Relaxed point defects in TiSi2Cu6S9 (Imm2)

Each is one defect in a periodic cell, named by the atoms that it adds and removes. Nearby atoms may have rearranged, and its site needn't be the most stable one. Unless it was free, the lattice is the bulk crystal's, which may come from another functional.

One interstitial Cu atom (Cu49S72Si16Ti8, charge +1), relaxed in r2SCAN:
145
Lattice="10.9145 0 -10.464 -10.9145 0 -10.464 0 11.1995 -10.464" pbc="T T T"
Cu 0.013 11.148 -28.619
S -1.821 11.197 -27.259
S 1.829 11.192 -27.252
Si 0.002 7.402 -26.234
Cu -3.797 11.189 -26.049
S 0 5.598 -24.925
S 0.001 9.082 -24.824
S -3.686 9.343 -24.738
S 3.691 9.346 -24.738
Si -5.468 9.383 -23.616
Si 5.473 9.384 -23.618
Cu -1.843 5.604 -23.495
Cu 1.844 5.607 -23.496
Cu -1.816 9.309 -23.42
Cu 1.817 9.312 -23.421
S -9.1 11.197 -22.256
S -5.465 7.683 -22.243
S 5.48 7.68 -22.249
S 1.77 11.198 -22.182
S -1.779 3.763 -22.136
S 1.777 3.764 -22.139
S -1.777 7.432 -22.127
S 1.781 7.434 -22.13
Si 0.001 3.831 -21.023
Si 0.003 7.418 -21.005
Cu 3.624 11.195 -20.88
Cu -3.637 3.695 -20.802
Cu 3.638 3.693 -20.809
Cu -7.271 7.498 -20.814
Cu -3.654 7.474 -20.816
Cu 3.67 7.476 -20.836
Cu 7.278 7.503 -20.805
S 0.001 2.031 -19.68
S 0.001 5.604 -19.686
S -3.688 5.589 -19.574
S 3.682 5.593 -19.586
S 0.007 9.118 -19.633
S -7.237 9.377 -19.517
S -3.678 9.358 -19.531
S 3.683 9.351 -19.534
S 7.243 9.38 -19.514
Si -5.449 9.39 -18.4
Si 5.453 9.387 -18.401
Cu -1.842 5.587 -18.261
Cu 1.843 5.584 -18.263
Cu -1.774 1.847 -18.188
Cu 1.777 1.847 -18.188
Ti -5.464 5.6 -18.219
Ti 5.451 5.598 -18.222
Cu -9.095 9.323 -18.191
Cu -1.806 9.311 -18.211
Cu 1.818 9.302 -18.201
Cu 9.108 9.329 -18.199
S 5.421 11.197 -17.092
S -5.462 3.512 -17.028
S 5.449 3.514 -17.027
S -5.454 7.689 -17.031
S 5.465 7.686 -17.029
S 1.767 11.197 -16.972
S -1.773 3.743 -16.905
S 1.772 3.743 -16.903
S -9.138 7.448 -16.902
S -1.78 7.429 -16.916
S 1.783 7.423 -16.914
S 9.142 7.453 -16.902
Si -0.002 3.802 -15.77
Si 0.001 7.407 -15.796
Cu 3.809 0.001 -15.574
Cu -7.265 3.719 -15.592
Cu -3.663 3.708 -15.604
Cu 3.647 3.716 -15.59
Cu 7.254 3.72 -15.601
Cu -7.247 7.49 -15.606
Cu -3.659 7.477 -15.6
Cu 3.665 7.483 -15.608
Cu 7.258 7.48 -15.595
Cu 3.603 11.198 -15.641
Ti 0.001 0.004 -15.436
S -0.002 5.608 -14.463
S 0.003 2.124 -14.358
S -7.23 5.606 -14.352
S -3.689 5.591 -14.352
S 0.002 9.107 -14.428
S -7.234 1.844 -14.299
S -3.689 1.849 -14.279
S 7.233 1.847 -14.301
S 3.69 1.853 -14.272
S 3.684 5.603 -14.349
S 7.224 5.596 -14.342
S -3.679 9.352 -14.301
S 3.684 9.351 -14.299
Si -5.469 1.813 -13.156
Si 5.473 1.816 -13.152
Cu -9.121 1.906 -12.997
Cu -1.813 1.884 -12.967
Cu 1.818 1.888 -12.953
Cu 9.118 1.91 -13
Ti -5.461 5.6 -12.99
Cu -1.847 5.594 -13.034
Cu 1.841 5.596 -13.032
Ti 5.451 5.6 -12.982
Cu -1.795 9.291 -12.999
Cu 1.798 9.292 -12.999
S -5.455 0.001 -11.846
S 5.459 0 -11.846
S 9.1 0.001 -11.796
S -5.473 3.517 -11.788
S 5.474 3.517 -11.779
S -1.774 0.001 -11.723
S -1.781 3.766 -11.668
S 1.779 3.767 -11.665
S -1.776 7.436 -11.673
S 1.78 7.438 -11.675
Si 0.003 7.37 -10.561
Si -0.002 3.784 -10.543
Cu -7.286 0.007 -10.431
Cu -3.623 0.004 -10.413
Ti -0.005 0 -10.358
Cu 7.296 0.011 -10.426
Cu -3.663 3.724 -10.365
Cu 3.659 3.714 -10.362
S 0.004 2.085 -9.171
S -0.002 5.601 -9.222
S 0.006 9.185 -9.213
S -3.685 1.847 -9.068
S 3.684 1.839 -9.066
S -3.688 5.604 -9.116
S 3.683 5.604 -9.119
S -7.25 1.822 -9.041
S 7.251 1.823 -9.038
Si -5.455 1.815 -7.936
Si 5.456 1.812 -7.934
Cu -1.806 1.905 -7.754
Cu -1.844 5.616 -7.8
Cu 1.842 5.61 -7.8
Cu 1.81 1.892 -7.744
S -5.422 0.003 -6.629
S -1.771 0.007 -6.517
S -1.783 3.776 -6.449
S 1.78 3.772 -6.449
Si -0.002 3.798 -5.33
Cu -3.603 0.002 -5.178
Ti -0.006 0.002 -5.15
S 0 2.097 -3.962
Ti -0.002 0.007 -0.035

One Cu vacancy (Cu47S72Si16Ti8, charge -1), relaxed in r2SCAN:
143
Lattice="10.9145 0 -10.464 -10.9145 0 -10.464 0 11.1995 -10.464" pbc="T T T"
S 1.759 11.191 -27.42
Si -0.002 7.414 -26.249
Cu 3.621 11.198 -26.121
S -0.005 5.607 -24.93
S -0.016 9.115 -24.874
S -3.69 9.358 -24.762
S 3.672 9.36 -24.756
Si -5.46 9.435 -23.619
Si 5.449 9.393 -23.629
Cu -1.84 5.6 -23.498
Cu 1.834 5.596 -23.491
Cu -1.824 9.312 -23.435
Cu 1.796 9.303 -23.444
S -5.47 7.698 -22.272
S 5.446 7.685 -22.258
S 1.755 11.195 -22.201
S -1.775 3.76 -22.139
S 1.785 3.761 -22.13
S -1.787 7.437 -22.134
S 1.766 7.436 -22.133
Si 0.005 3.786 -21.012
Si -0.011 7.407 -21.005
Ti 0.004 0.003 -20.866
Cu 3.664 3.64 -20.781
Cu -3.654 3.711 -20.824
Cu -3.68 7.511 -20.831
Cu 3.65 7.47 -20.821
Cu 7.253 7.488 -20.829
Cu -7.251 7.567 -20.789
S -0.006 5.599 -19.693
S 0.001 2.086 -19.643
S -3.693 5.608 -19.592
S 3.683 5.575 -19.588
S -0.015 9.117 -19.637
S -7.222 9.462 -19.565
S -3.697 9.375 -19.515
S 3.673 9.356 -19.525
S 7.224 9.362 -19.521
Si -5.503 9.406 -18.417
Si 5.448 9.396 -18.394
Cu -1.845 5.599 -18.27
Cu 1.84 5.59 -18.265
Cu -1.804 1.895 -18.221
Cu 1.835 1.87 -18.216
Ti -5.463 5.604 -18.228
Ti 5.455 5.602 -18.226
Cu -9.055 9.322 -18.243
Cu -1.829 9.314 -18.199
Cu 1.8 9.304 -18.207
Cu 9.106 9.307 -18.211
S -1.781 0.005 -16.973
S -5.471 3.519 -17.028
S 5.453 3.526 -17.037
S -5.463 7.682 -17.042
S 5.446 7.687 -17.028
S 1.758 11.196 -16.965
S 1.77 3.75 -16.909
S -1.782 3.763 -16.908
S -1.785 7.434 -16.906
S 1.769 7.428 -16.909
S 9.133 7.434 -16.91
S -9.143 7.453 -16.916
Si -0.004 3.794 -15.781
Si -0.007 7.406 -15.779
Cu -3.62 0.001 -15.645
Ti -0.011 0.001 -15.607
Cu -7.274 3.715 -15.584
Cu -3.66 3.708 -15.594
Cu 3.657 3.711 -15.605
Cu 7.247 3.713 -15.6
Cu -7.253 7.495 -15.614
Cu -3.677 7.484 -15.606
Cu 3.649 7.488 -15.595
Cu 7.253 7.487 -15.596
S -0.005 5.6 -14.461
S -0.015 2.088 -14.41
S -7.238 5.612 -14.35
S -3.692 5.599 -14.352
S 7.223 5.599 -14.35
S 0 9.103 -14.407
S -7.236 1.84 -14.295
S -3.69 1.839 -14.296
S 3.671 1.84 -14.293
S 7.224 1.842 -14.292
S 3.679 5.599 -14.347
S -3.69 9.356 -14.293
S 3.68 9.358 -14.295
Si -5.461 1.772 -13.153
Si 5.448 1.813 -13.165
Cu -9.113 1.884 -12.975
Cu -1.819 1.883 -12.977
Cu 1.79 1.885 -12.982
Cu 9.116 1.89 -12.99
Ti -5.463 5.594 -12.989
Cu -1.844 5.599 -13.032
Cu 1.836 5.605 -13.026
Ti 5.454 5.611 -12.988
Cu -1.805 9.314 -12.98
Cu 1.814 9.317 -12.962
S -5.521 0.003 -11.852
S -9.206 0.003 -11.763
S 5.44 0.003 -11.847
S -5.471 3.508 -11.806
S 5.448 3.519 -11.793
S -1.798 0.003 -11.725
S 9.108 0.005 -11.737
S -1.788 3.76 -11.672
S 1.767 3.759 -11.672
S -1.78 7.438 -11.675
S 1.782 7.436 -11.667
Cu -3.68 0.002 -10.451
Si -0.011 3.797 -10.545
Si 0.002 7.419 -10.549
Ti -0.017 0.002 -10.376
Cu 3.604 0 -10.417
Cu 7.279 0.001 -10.417
Cu -3.673 3.687 -10.363
Cu 3.645 3.73 -10.354
S -0.016 2.086 -9.175
S -0.005 5.604 -9.231
S -0.001 9.117 -9.18
S -7.235 1.747 -9.082
S 3.67 1.842 -9.062
S 7.222 1.839 -9.057
S -3.693 5.59 -9.13
S 3.682 5.635 -9.128
S -3.703 1.826 -9.049
Si -5.509 1.806 -7.949
Si 5.446 1.812 -7.93
Cu -1.845 5.599 -7.809
Cu 1.841 5.611 -7.801
Cu -1.825 1.885 -7.744
Cu 1.792 1.886 -7.746
S -5.458 0.004 -6.61
S 5.445 0.004 -6.614
S -1.772 0.004 -6.485
S -1.785 3.765 -6.444
S 1.77 3.768 -6.448
Si -0.007 3.799 -5.319
Cu -3.628 0.001 -5.183
Cu 3.607 0 -5.182
Ti -0.001 0.001 -5.121
S -0.003 2.099 -3.949
